Relaxed structures from a DFT study of interstitial O in SiO2 (P3221)

They can include metastable forms and reference structures, such as a clean host or a free molecule. Learned potentials proposed many of the starting structures, and made any amorphous part.

A periodic cell (O97Si48), relaxed in HSE06:
145
Lattice="-12.4556 4.3147 0 -2.4911 -12.9442 0 7.4733 4.3147 10.9336" pbc="T T T"
Si -8.67 -6.375 0.018
Si -3.709 -6.352 -0.001
Si -1.197 -2.07 0.01
Si -13.769 -6.215 0.277
O -4.723 -10.337 0.717
O -12.241 -6.086 0.744
O -2.281 -6.102 0.704
O -9.765 -1.85 0.704
O -4.765 -1.808 0.707
O -7.221 2.541 0.677
O -7.263 -6.11 0.753
O -12.254 2.526 0.751
O -9.757 -6.84 1.114
O -4.768 -6.825 1.12
O -12.26 -2.599 1.077
O -2.279 -2.553 1.105
O -7.258 -2.528 1.092
O -4.725 1.838 1.102
O -9.729 1.867 1.068
O -2.251 -10.817 1.542
Si -11.163 -6.571 1.847
Si -1.211 -6.609 1.801
Si -8.672 -2.27 1.813
Si -3.692 -2.273 1.819
Si -11.141 2.06 1.815
Si -6.161 2.07 1.797
Si -6.18 -6.577 1.852
Si -3.796 -10.727 1.974
O -1.733 -7.975 2.489
O -11.651 -7.937 2.545
O -9.135 -3.628 2.541
O -4.174 -3.631 2.538
O -11.565 0.65 2.476
O -6.647 0.696 2.485
O -1.785 0.8 2.545
O -6.655 -7.944 2.56
O -1.006 -5.457 2.915
O -8.517 -1.098 2.912
O -3.547 -1.112 2.931
O -6.048 3.211 2.93
O -11.005 -5.424 2.97
O -6.031 -5.433 2.979
O 1.449 -1.131 2.966
O -3.811 -9.577 3.104
Si -0.06 -4.341 3.592
Si -7.573 0.004 3.613
Si -7.6 -8.649 3.66
Si -2.662 -8.584 3.665
Si -10.057 -4.322 3.665
Si -5.117 -4.299 3.663
Si -2.637 0.003 3.651
Si -10.078 4.299 3.668
O -3.455 -7.372 4.34
O -6.076 -3.186 4.318
O -0.983 -3.201 4.258
O -8.516 1.102 4.319
O -8.545 -7.556 4.371
O -10.983 -3.223 4.387
O -3.594 1.03 4.437
O 1.439 1.077 4.384
O -1.721 -9.344 4.731
O 0.853 -5.015 4.738
O -6.626 -0.667 4.734
O -1.593 -0.675 4.672
O -9.105 -5.018 4.762
O -4.203 -4.931 4.834
O -9.127 3.61 4.776
O -4.195 3.575 4.776
Si -6.168 -2.038 5.448
Si -1.102 -2.038 5.368
Si -8.661 -6.388 5.477
Si 1.315 -6.366 5.483
Si -3.667 -6.294 5.501
Si -8.643 2.235 5.46
Si -3.696 2.232 5.509
Si 1.286 2.261 5.466
O -4.73 -1.829 6.149
O 0.311 -1.781 6.094
O -7.234 -6.156 6.184
O -2.273 -6.016 6.249
O -9.747 -1.771 6.234
O -7.217 2.47 6.169
O -2.262 2.515 6.182
O 2.707 2.555 6.169
O -4.738 -6.907 6.54
O -2.179 -2.485 6.468
O 0.211 -6.818 6.567
O 2.757 -2.553 6.585
O -7.249 -2.479 6.554
O 0.23 1.805 6.595
O -7.256 6.133 6.588
O -4.735 1.792 6.66
Si -3.596 -2.307 7.193
Si -6.15 -6.654 7.264
Si -1.188 -6.553 7.312
Si 1.325 -2.252 7.258
Si -8.645 -2.248 7.315
Si -6.179 2.038 7.324
Si -1.195 2.054 7.3
Si 3.776 2.098 7.288
O -3.941 -3.783 7.771
O -1.682 -7.936 7.976
O -9.106 -3.632 8
O 0.787 -3.595 7.964
O -1.674 0.681 7.991
O 3.305 0.733 8.001
O -4.158 4.943 7.984
O -6.646 0.679 8.05
O -5.93 -5.504 8.372
O -3.469 -1.203 8.366
O 1.45 -1.088 8.368
O -6.091 3.218 8.42
O -1.063 3.211 8.418
O 3.91 3.266 8.392
O -1.019 -5.439 8.463
O 3.955 -5.436 8.461
Si -4.912 -4.385 8.9
Si 2.392 -8.614 9.114
Si -0.098 -4.294 9.116
Si -2.601 -0.052 9.089
Si 2.364 0.02 9.098
Si -5.104 4.283 9.114
Si -0.119 4.322 9.103
O -5.756 -3.013 9.22
Si -7.604 0.014 9.164
O 1.491 -7.48 9.822
O -1.046 -3.212 9.834
O 3.882 -3.181 9.799
O -3.569 1.031 9.792
O 1.411 1.115 9.793
O -6 5.412 9.826
O -1.051 5.443 9.793
O -4.106 -4.957 10.167
O 0.871 -4.955 10.221
O -1.665 -0.7 10.231
O 3.28 -0.67 10.234
O -4.177 3.556 10.212
O 0.815 3.637 10.228
O 5.773 3.594 10.234
O -6.606 -3.274 10.352
O -6.709 -0.602 10.361
Si 1.337 -6.321 10.93
Si -3.703 2.186 10.912
Si 1.288 2.261 10.922
Si -1.169 6.613 10.897

A periodic cell (O97Si48, charge -1, net moment 1 μB), relaxed in HSE06:
145
Lattice="-12.4556 4.3147 0 -2.4911 -12.9442 0 7.4733 4.3147 10.9336" pbc="T T T"
Si -6.156 -10.684 0
Si -8.65 -6.391 0.026
Si -3.656 -6.375 0.009
Si -8.662 2.264 0.011
Si -6.21 -2.13 0.07
O -12.217 2.632 0.637
O -4.717 -10.438 0.68
O -12.211 -6.105 0.685
O -7.233 -6.119 0.745
O -2.242 -6.101 0.714
O -9.719 -1.835 0.668
O -7.234 2.519 0.715
O -4.801 -1.847 0.792
O -2.236 -11.171 1.093
O -9.731 -6.82 1.145
O -4.734 -6.848 1.112
O -7.279 -2.677 1.148
O -12.221 -2.547 1.077
O -2.266 -2.457 1.103
O -4.724 1.843 1.141
O -9.749 1.851 1.115
Si -3.656 -10.896 1.804
Si -11.168 -6.56 1.831
Si -6.14 -6.569 1.843
Si -1.159 -6.552 1.832
Si -8.691 -2.28 1.83
Si -11.209 2.073 1.78
Si -6.154 2.093 1.833
Si -3.665 -2.252 1.864
O 0.684 -3.606 2.346
O -11.668 -7.932 2.514
O -1.662 -7.935 2.505
O -1.665 0.699 2.521
O -6.622 -7.924 2.566
O -9.255 -3.559 2.616
O -4.082 -3.618 2.608
O -6.597 0.732 2.557
O -8.464 -1.058 2.845
O -3.521 -9.734 2.911
O -1.005 -5.419 2.939
O 1.402 -1.109 2.929
O -6.041 3.266 2.936
O -11.067 -5.414 2.954
O -5.966 -5.415 2.953
O -3.544 -1.075 2.961
Si -2.586 -8.628 3.621
Si -7.564 0.012 3.625
Si -10.113 4.303 3.623
Si -7.59 -8.595 3.665
Si 0.015 -4.366 3.684
Si -10.203 -4.276 3.713
Si -5.03 -4.333 3.699
Si -2.597 0.028 3.655
O 1.513 -5.054 4.12
O -0.883 -3.059 4.196
O -3.541 -7.548 4.337
O -8.494 1.11 4.342
O -3.536 1.148 4.338
O 1.401 1.084 4.337
O -8.527 -7.483 4.352
O -11.191 -3.26 4.44
O -5.998 -3.255 4.401
O -1.662 -9.333 4.738
O -6.643 -0.717 4.727
O -9.164 3.618 4.736
O -9.223 -4.986 4.79
O -4.105 -5.043 4.815
O -1.678 -0.639 4.793
O -4.189 3.645 4.795
O -0.059 -5.089 5.324
Si 1.148 -6.268 5.447
Si -1.164 -2.052 5.399
Si 1.292 2.247 5.448
Si -3.662 -6.437 5.503
Si -8.693 -6.335 5.477
Si -6.208 -2.071 5.478
Si -8.685 2.258 5.452
Si -3.696 2.274 5.48
O 2.721 2.47 6.147
O -7.272 -6.06 6.184
O 2.6 -6.031 6.192
O -4.814 -1.786 6.233
O 0.183 -1.753 6.237
O -7.278 2.538 6.188
O -2.287 2.528 6.215
O -2.283 -6.296 6.294
O -2.302 -2.582 6.431
O -4.809 -6.897 6.542
O -7.347 -2.499 6.529
O 2.684 -2.52 6.55
O -4.783 1.793 6.57
O 0.219 1.817 6.571
O -7.245 6.102 6.6
O 0.306 -7.018 6.712
Si -3.661 -2.293 7.239
Si -8.77 -2.218 7.247
Si -6.2 -6.576 7.275
Si 1.28 -2.253 7.297
Si 3.777 2.049 7.285
Si -6.202 2.056 7.286
Si -1.191 2.063 7.304
Si -1.116 -6.676 7.355
O 3.245 -7.91 7.964
O -4.133 -3.655 7.96
O 0.815 -3.608 8.022
O -6.677 0.682 7.975
O -1.639 0.686 8.005
O 3.312 0.686 8.005
O -4.227 5.016 7.976
O -1.6 -8.001 8.15
O -1.032 -5.451 8.425
O -6.009 -5.434 8.397
O 3.891 -5.41 8.398
O -3.455 -1.159 8.369
O 1.455 -1.111 8.425
O -6.066 3.201 8.414
O -1.056 3.204 8.432
O 3.876 3.212 8.393
Si 2.329 -8.621 9.076
Si -5.065 -4.329 9.088
Si -0.111 -4.336 9.118
Si -7.606 -0.014 9.097
Si -2.571 -0.035 9.103
Si 2.387 -0.008 9.127
Si -5.116 4.299 9.113
Si -0.123 4.278 9.193
O 1.403 -7.549 9.842
O -5.999 -3.219 9.789
O 3.944 -3.212 9.821
O -3.54 1.047 9.8
O 1.446 1.089 9.835
O -1.049 -3.248 9.86
O -6.036 5.385 9.861
O -1.073 5.396 9.855
O -4.121 -5.006 10.203
O 0.853 -5.003 10.228
O -6.659 -0.717 10.197
O -1.641 -0.716 10.232
O 3.325 -0.694 10.244
O -4.138 3.577 10.17
O 5.783 3.611 10.153
O 0.727 3.557 10.36
Si -6.155 -2.07 10.908
Si -3.673 2.222 10.905
Si 6.284 2.286 10.916

A periodic cell (O97Si48, charge -1, net moment 1 μB), relaxed in HSE06:
145
Lattice="-12.4556 4.3147 0 -2.4911 -12.9442 0 7.4733 4.3147 10.9336" pbc="T T T"
Si -13.646 -6.355 -0.001
Si -8.697 -6.385 0.006
Si -3.713 -6.382 0.002
Si -11.219 -2.059 0.034
Si -6.228 -2.062 0
Si -8.685 2.269 0.015
O -4.756 -10.388 0.727
O -12.229 -6.086 0.716
O -7.276 -6.098 0.704
O -2.314 -6.117 0.739
O -9.789 -1.769 0.709
O -12.262 2.498 0.728
O -7.249 2.513 0.709
O -4.842 -1.792 0.769
O -2.333 -2.495 1.001
O -2.266 -11.126 1.111
O -9.753 -6.868 1.123
O -4.803 -6.866 1.09
O -7.336 -2.57 1.055
O -12.292 -2.491 1.146
O -9.763 1.838 1.127
O -4.746 1.768 1.076
Si -3.683 -10.866 1.832
Si -11.17 -6.575 1.834
Si -6.206 -6.56 1.817
Si -8.727 -2.254 1.82
Si -3.702 -2.266 1.806
Si -6.162 2.027 1.793
Si -1.241 -6.509 1.887
Si -11.193 2.046 1.859
O -11.675 -7.946 2.508
O -6.722 -7.896 2.549
O -9.261 -3.576 2.549
O -4.141 -3.638 2.524
O -6.635 0.661 2.489
O -1.68 0.713 2.528
O -1.681 -7.9 2.588
O 0.842 -3.614 2.593
O -6.031 -5.397 2.913
O -8.487 -1.103 2.913
O -3.515 -1.123 2.923
O 1.385 -1.072 2.94
O -6 3.153 2.929
O -3.542 -9.717 2.952
O -11.017 -5.451 2.97
O -1.189 -5.32 2.959
Si -5.096 -4.306 3.637
Si -7.577 0.004 3.62
Si -2.588 -0.024 3.642
Si -10.113 4.322 3.639
Si -7.563 -8.703 3.658
Si -2.62 -8.614 3.68
Si -10.01 -4.416 3.71
Si -0.039 -4.413 3.734
O 1.135 -5.82 3.77
O -1.058 -3.167 4.234
O -6.03 -3.18 4.311
O -8.51 1.126 4.301
O -3.577 -7.523 4.377
O -3.564 1.032 4.365
O 1.426 1.123 4.352
O -8.532 -7.77 4.523
O -8.852 -5.227 4.485
O -6.637 -0.659 4.75
O -9.163 3.629 4.744
O -4.037 3.56 4.682
O -1.713 -9.323 4.809
O -4.213 -5.008 4.787
O -10.79 -3.602 4.815
O -1.649 -0.681 4.764
O 0.554 -4.692 5.295
Si 1.293 -6.376 5.353
Si -1.181 -2.095 5.404
Si -6.183 -2.04 5.442
Si -8.666 2.261 5.434
Si -8.586 -6.461 5.457
Si -3.675 -6.355 5.486
Si -3.65 2.21 5.456
Si 1.292 2.257 5.49
O -9.77 -1.656 6.139
O -7.242 2.521 6.142
O -7.178 -6.184 6.184
O -2.254 -6.073 6.167
O -4.771 -1.796 6.174
O 0.216 -1.812 6.167
O -2.234 2.456 6.171
O 2.709 2.506 6.196
O 0.213 -6.891 6.498
O -7.285 -2.497 6.52
O -2.271 -2.53 6.53
O -4.692 -6.837 6.642
O 2.733 -2.517 6.555
O -4.749 1.823 6.569
O 0.245 1.766 6.617
O -7.225 6.235 6.574
Si -1.15 -6.552 7.247
Si -8.715 -2.194 7.213
Si -6.124 -6.592 7.325
Si -3.672 -2.253 7.262
Si 1.311 -2.237 7.261
Si -6.178 2.079 7.266
Si -1.175 2.054 7.314
Si 3.808 2.109 7.297
O 3.282 -7.887 7.922
O -1.676 -7.877 8.018
O -4.159 -3.604 7.997
O -6.648 0.724 7.994
O 3.388 0.733 8.028
O -4.102 4.987 8.033
O 0.875 -3.551 8.073
O -1.669 0.729 8.077
O 1.464 -1.027 8.322
O -6.027 -5.409 8.419
O -0.992 -5.388 8.36
O 3.938 -5.398 8.376
O -3.539 -1.082 8.37
O -6.053 3.256 8.361
O -1.055 3.26 8.374
O 3.917 3.259 8.419
Si 2.397 -8.58 9.071
Si -5.087 -4.301 9.115
Si -0.1 -4.287 9.111
Si -7.59 0.011 9.094
Si -2.642 0.01 9.139
Si 2.396 0.03 9.09
Si -5.107 4.325 9.105
Si -0.125 4.352 9.107
O 1.478 -7.478 9.797
O -6.028 -3.206 9.827
O -1.081 -3.214 9.813
O 3.923 -3.212 9.811
O 1.45 1.127 9.795
O -1.085 5.424 9.834
O -6.037 5.459 9.762
O -3.604 1.087 9.855
O -4.148 -4.99 10.228
O -6.654 -0.687 10.209
O 3.276 -0.705 10.225
O -4.23 3.609 10.243
O 0.784 3.628 10.229
O 5.849 3.668 10.172
O 0.805 -4.977 10.257
O -1.732 -0.705 10.258
Si 1.312 -6.347 10.927
Si 6.272 2.286 10.893

A periodic cell (O97Si48, charge -2), relaxed in HSE06:
145
Lattice="-12.4556 4.3147 0 -2.4911 -12.9442 0 7.4733 4.3147 10.9336" pbc="T T T"
Si -8.703 -6.384 0.033
Si -8.694 2.229 0.012
O -2.316 -6.264 0.629
O -7.276 -6.143 0.733
O -9.8 -1.771 0.689
O -4.816 -1.753 0.715
O -7.293 2.52 0.742
O -4.864 -10.384 0.834
O -12.278 -6.075 0.802
O -12.249 2.607 0.776
O -7.311 -2.513 1.046
O -2.298 -2.423 0.966
O -4.813 1.738 1.047
O -2.309 -11.064 1.09
O -4.787 -6.92 1.062
O -12.248 -2.578 1.096
O -9.782 1.772 1.109
O -9.777 -6.804 1.155
Si -3.709 -10.857 1.833
Si -6.166 -6.612 1.81
Si -1.237 -6.625 1.757
Si -8.72 -2.254 1.784
Si -3.684 -2.226 1.753
Si -6.192 2.016 1.81
Si -11.195 -6.541 1.883
Si -11.18 2.068 1.853
O -4.13 -3.61 2.442
O -9.186 -3.627 2.484
O 0.782 -3.621 2.531
O -6.687 0.657 2.51
O -1.65 0.701 2.544
O -1.668 -7.959 2.552
O -11.626 -7.929 2.587
O -6.665 -7.94 2.575
O -1.105 -5.414 2.826
O -5.968 -5.434 2.892
O -8.577 -1.108 2.9
O -3.527 -1.101 2.893
O -6.013 3.163 2.929
O -3.557 -9.74 2.994
O -11.029 -5.402 3.019
O 1.47 -1.121 2.99
Si -0.155 -4.373 3.613
Si -5.038 -4.313 3.581
Si -7.598 -0.06 3.64
Si -2.604 -0.01 3.627
Si -7.592 -8.681 3.666
Si -2.589 -8.655 3.67
Si -10.021 -4.324 3.682
Si -10.027 4.274 3.706
O -5.97 -3.265 4.335
O -1.097 -3.272 4.328
O -8.558 -7.625 4.394
O -3.508 -7.558 4.406
O -8.525 1.041 4.355
O -3.567 1.049 4.36
O 1.502 1.049 4.449
O -10.859 -3.229 4.493
O -4.038 -5.001 4.645
O -8.999 -5.081 4.666
O 0.752 -5.101 4.717
O -6.634 -0.812 4.663
O -1.671 -0.731 4.725
O -1.632 -9.36 4.758
O -9.077 3.547 4.777
O -4.164 3.561 4.772
Si -3.595 -6.323 5.436
Si -1.22 -2.104 5.432
Si -8.63 -6.421 5.469
Si -6.248 -2.145 5.493
Si -8.642 2.16 5.507
Si -3.718 2.19 5.494
Si 1.339 2.248 5.512
Si 1.383 -6.343 5.563
O -2.165 -6.055 6.119
O 0.193 -1.839 6.145
O -7.196 -6.256 6.176
O -4.821 -1.839 6.211
O -7.245 2.41 6.231
O -2.272 2.451 6.165
O 2.692 -5.875 6.312
O 2.725 2.562 6.257
O -7.336 -2.737 6.49
O -2.304 -2.535 6.536
O 0.261 -6.85 6.624
O -4.65 -6.681 6.591
O 2.665 -2.55 6.558
O -4.767 1.736 6.617
O 0.239 1.805 6.603
O -7.246 6.159 6.572
Si -1.165 -6.559 7.282
Si -6.08 -6.5 7.304
Si -3.707 -2.254 7.28
Si 1.266 -2.267 7.272
O -7.723 -0.442 7.303
Si -1.196 2.04 7.286
Si 3.825 2.095 7.348
Si -8.549 -1.978 7.415
Si -6.15 2.149 7.398
O 3.183 -7.87 7.763
O -1.74 -7.911 7.949
O 0.748 -3.588 8.027
O -1.621 0.674 8.016
O 3.338 0.707 8.016
O -4.095 -3.605 8.056
O -5.914 3.619 8.052
O -3.843 5.119 8.168
O -6.064 -5.272 8.336
O 1.404 -1.059 8.33
O -1.079 -5.423 8.424
O -3.524 -1.083 8.37
O -1.102 3.225 8.374
O 3.99 3.204 8.491
O -6.516 1.2 8.589
Si -7.616 -0.118 8.935
Si 2.451 -8.507 9.007
O 3.881 -5.9 9.042
Si -5.091 -4.273 9.13
Si -0.156 -4.313 9.142
Si -2.596 -0.007 9.106
Si 2.396 -0.041 9.089
Si -0.141 4.308 9.076
Si -5.007 4.447 9.06
O 3.755 -3.416 9.746
O 1.443 -7.515 9.808
O 1.468 1.04 9.847
O -3.519 1.108 9.788
O -5.921 5.571 9.76
O -5.981 -3.205 9.898
O -1.122 -3.236 9.858
O -1.058 5.371 9.855
O -6.536 -0.636 10.143
O 0.823 3.575 10.133
O -4.185 -5.063 10.206
O 3.303 -0.828 10.152
O -1.686 -0.707 10.239
O -4.289 3.577 10.212
O 5.916 3.778 10.152
O 0.765 -4.996 10.263
Si 3.748 -2.246 10.815
Si 1.286 -6.375 10.918
Si -6.2 -1.972 10.915
Si -3.741 2.238 10.905
Si 1.277 2.238 10.901
Si 6.316 2.403 10.869

A periodic cell (O97Si48), relaxed in DD-r2SCAN (41.7% exact exchange):
145
Lattice="-12.2604 4.2471 0 -2.4521 -12.7414 0 7.3562 4.2471 10.7833" pbc="T T T"
Si -6.03 -10.449 0.002
Si -8.527 -6.254 0.021
Si -1.163 -2.013 0.013
Si -13.544 -6.105 0.284
O -7.06 2.522 0.642
O -4.605 -10.181 0.681
O -12.014 -6.006 0.704
O -7.105 -6.012 0.704
O -2.199 -6.003 0.661
O -9.567 -1.817 0.663
O -4.641 -1.771 0.665
O -12.006 2.479 0.7
O -9.561 -6.741 1.142
O -4.647 -6.724 1.138
O -12.024 -2.558 1.114
O -7.095 -2.485 1.12
O -2.191 -2.511 1.134
O -9.52 1.839 1.113
O -4.608 1.805 1.129
O -2.179 -10.65 1.562
Si -10.979 -6.496 1.829
Si -6.07 -6.497 1.824
Si -1.184 -6.52 1.786
Si -8.523 -2.258 1.794
Si -3.619 -2.257 1.798
Si -10.951 2.006 1.801
Si -6.052 2.019 1.781
Si -3.724 -10.586 1.952
O -1.738 -7.874 2.438
O -11.402 0.602 2.423
O -6.574 0.648 2.414
O -11.494 -7.855 2.488
O -6.574 -7.862 2.486
O -9.013 -3.617 2.471
O -4.126 -3.618 2.463
O -1.762 0.74 2.483
O -1.024 -5.396 2.917
O -8.41 -1.124 2.92
O -3.514 -1.133 2.936
O -5.973 3.116 2.942
O -10.863 -5.376 2.966
O -5.959 -5.388 2.972
O 1.391 -1.146 2.968
O -3.778 -9.466 3.091
Si -7.505 -8.508 3.616
Si -2.658 -8.446 3.623
Si -9.931 -4.252 3.616
Si -0.091 -4.265 3.555
Si -5.058 -4.234 3.609
Si -7.48 0.003 3.568
Si -2.623 0.006 3.61
Si -9.952 4.23 3.631
O -5.998 -3.097 4.217
O -0.997 -3.099 4.167
O -8.41 1.118 4.235
O -8.437 -7.387 4.271
O -3.453 -7.228 4.254
O -10.842 -3.124 4.282
O -3.566 1.075 4.328
O 1.385 1.095 4.307
O -1.721 -9.154 4.71
O -8.995 -4.892 4.744
O 0.802 -4.89 4.727
O -6.535 -0.616 4.705
O -1.611 -0.619 4.676
O -4.154 -4.814 4.798
O -9.008 3.589 4.754
O -4.146 3.581 4.762
Si -1.077 -1.982 5.309
Si -8.514 -6.262 5.406
Si -3.596 -6.17 5.429
Si 1.304 -6.242 5.412
Si -6.053 -1.988 5.37
Si -8.495 2.219 5.394
Si -3.623 2.231 5.435
Si 1.278 2.254 5.403
O -4.606 -1.806 6.029
O 0.351 -1.751 5.983
O -7.073 -6.057 6.064
O -2.178 -5.924 6.113
O -9.545 -1.742 6.109
O -7.057 2.432 6.053
O -2.177 2.478 6.065
O 2.714 2.525 6.05
O -2.093 -2.464 6.436
O -4.61 -6.777 6.509
O 0.263 -6.721 6.528
O -7.089 -2.453 6.49
O 2.759 -2.514 6.542
O -7.094 6.032 6.541
O -4.611 1.767 6.604
O 0.277 1.79 6.562
Si -3.525 -2.294 7.105
Si -6.042 -6.561 7.175
Si -1.155 -6.472 7.213
Si -8.494 -2.239 7.212
Si 1.315 -2.24 7.166
Si -6.064 1.984 7.225
Si -1.164 2.01 7.212
Si 3.73 2.043 7.191
O -3.905 -3.756 7.659
O -1.685 -7.846 7.835
O 0.755 -3.583 7.825
O -4.11 4.833 7.849
O -8.985 -3.615 7.858
O -6.553 0.625 7.906
O -1.665 0.64 7.86
O 3.225 0.679 7.851
O -5.876 -5.44 8.305
O -3.439 -1.213 8.284
O 1.394 -1.111 8.298
O -6.015 3.13 8.342
O -1.084 3.137 8.348
O 3.827 3.172 8.322
O -1.033 -5.389 8.383
O 3.877 -5.392 8.376
Si -4.873 -4.309 8.797
Si 2.329 -8.477 8.995
Si -0.126 -4.227 8.995
Si -7.501 0.007 9.037
Si -2.591 -0.045 8.972
Si 2.299 0.018 8.976
Si -5.051 4.221 8.995
Si -0.148 4.263 8.987
O -5.719 -2.945 9.074
O 3.808 -3.101 9.633
O -3.545 1.058 9.629
O 1.368 1.138 9.631
O -1.055 5.409 9.636
O 1.44 -7.322 9.651
O -1.06 -3.119 9.661
O -5.938 5.372 9.651
O -4.078 -4.83 10.077
O 0.828 -4.837 10.125
O -1.674 -0.648 10.137
O 3.21 -0.624 10.125
O -4.14 3.547 10.122
O 0.779 3.623 10.125
O 5.66 3.585 10.141
O -6.541 -3.201 10.201
O -6.615 -0.563 10.248
Si 3.721 -1.988 10.781
Si -3.637 2.177 10.773
Si 1.283 2.252 10.777
Si -1.138 6.544 10.763

A periodic cell (O97Si48, charge -1, net moment 1 μB), relaxed in DD-r2SCAN (41.7% exact exchange):
145
Lattice="-12.2604 4.2471 0 -2.4521 -12.7414 0 7.3562 4.2471 10.7833" pbc="T T T"
Si -8.503 -6.262 0.02
Si -3.585 -6.244 0.005
Si -8.519 2.247 0.005
Si -6.099 -2.069 0.06
O -4.602 -10.275 0.63
O -11.976 -6.008 0.635
O -9.521 -1.786 0.627
O -11.982 2.613 0.581
O -7.072 -6.022 0.69
O -2.158 -5.995 0.664
O -4.679 -1.81 0.739
O -7.083 2.48 0.67
O -2.159 -10.996 1.112
O -4.61 -6.736 1.133
O -11.979 -2.502 1.099
O -2.182 -2.413 1.122
O -9.564 1.801 1.122
O -9.534 -6.712 1.159
O -7.122 -2.639 1.151
O -4.608 1.809 1.154
Si -11.03 2.023 1.739
Si -3.591 -10.748 1.776
Si -10.982 -6.483 1.799
Si -6.032 -6.488 1.814
Si -1.128 -6.469 1.805
Si -8.542 -2.271 1.799
Si -3.594 -2.238 1.836
Si -6.048 2.033 1.803
O 0.613 -3.573 2.254
O -11.503 -7.855 2.432
O -1.66 -7.851 2.425
O -1.664 0.645 2.45
O -6.543 -7.843 2.486
O -9.145 -3.554 2.519
O -4.043 -3.609 2.524
O -6.513 0.668 2.473
O -3.496 -9.619 2.904
O -10.928 -5.376 2.948
O -5.906 -5.37 2.95
O -1.014 -5.379 2.943
O -8.342 -1.103 2.862
O 1.361 -1.137 2.917
O -5.972 3.168 2.932
O -3.513 -1.103 2.961
Si -7.497 -8.465 3.609
Si -2.574 -8.491 3.565
Si -4.982 -4.264 3.643
Si -0.012 -4.287 3.622
Si -7.465 0.01 3.576
Si -2.581 0.022 3.607
Si -9.977 4.233 3.566
Si -10.074 -4.212 3.651
O -10.759 -0.683 4.037
O -0.906 -2.987 4.107
O -3.512 -7.385 4.231
O -8.379 1.14 4.233
O 1.356 1.108 4.228
O -3.505 1.161 4.248
O -8.418 -7.331 4.252
O -11.044 -3.171 4.336
O -5.928 -3.152 4.292
O -1.663 -9.145 4.705
O -9.096 -4.867 4.747
O -6.553 -0.648 4.712
O -9.044 3.605 4.707
O -4.07 -4.92 4.784
O -1.667 -0.597 4.759
O -4.141 3.625 4.759
O -0.023 -4.953 5.264
Si -1.125 -2.002 5.326
Si -3.596 -6.314 5.421
Si -8.542 -6.211 5.392
Si 1.152 -6.14 5.362
Si -6.088 -2.009 5.402
Si -8.526 2.248 5.372
Si 1.287 2.234 5.363
Si -3.619 2.261 5.404
O 2.729 2.435 6.012
O -7.108 -5.957 6.051
O -4.675 -1.758 6.102
O -9.644 -1.687 6.056
O 0.252 -1.727 6.096
O -7.101 2.506 6.053
O -2.194 2.494 6.082
O -2.203 -6.195 6.164
O -2.199 -2.539 6.4
O -4.689 -6.797 6.487
O -7.173 -2.457 6.483
O 2.709 -2.482 6.501
O -4.65 1.77 6.527
O 0.271 1.779 6.513
O -7.082 6.015 6.539
O 0.348 -6.886 6.631
Si -3.583 -2.279 7.148
Si -8.614 -2.202 7.143
Si -1.082 -6.586 7.246
Si -6.095 -6.494 7.168
Si 1.288 -2.239 7.193
Si -6.087 2.006 7.184
Si -1.152 2.007 7.197
Si 3.733 2 7.176
O 3.175 -7.825 7.81
O -4.092 -3.638 7.817
O -6.595 0.634 7.823
O -1.637 0.634 7.849
O -4.192 4.897 7.817
O 0.795 -3.588 7.878
O 3.245 0.637 7.85
O -1.584 -7.919 7.989
O -5.945 -5.388 8.315
O -1.032 -5.399 8.339
O 3.801 -5.359 8.316
O -3.43 -1.177 8.302
O 1.413 -1.127 8.34
O -6.002 3.114 8.336
O -1.056 3.112 8.347
O 3.787 3.131 8.303
Si 2.259 -8.475 8.942
Si -5.019 -4.26 8.962
Si -0.133 -4.259 8.989
Si -7.515 -0.008 8.968
Si -2.556 -0.027 8.978
Si 2.328 0 8.994
Si -5.068 4.239 8.983
Si -0.138 4.214 9.057
O -5.938 -3.127 9.611
O 3.857 -3.113 9.645
O -3.504 1.083 9.627
O 1.402 1.123 9.648
O 1.348 -7.372 9.651
O -1.062 -3.146 9.673
O -5.97 5.356 9.677
O -1.072 5.358 9.665
O -4.09 -4.884 10.103
O 0.81 -4.871 10.133
O -6.579 -0.66 10.092
O -1.636 -0.652 10.129
O 3.25 -0.633 10.138
O -4.097 3.575 10.065
O 5.655 3.612 10.054
O 0.698 3.55 10.25
Si 1.305 -6.241 10.778
Si -6.051 -2.013 10.754
Si -3.601 2.222 10.754
Si 6.194 2.287 10.76
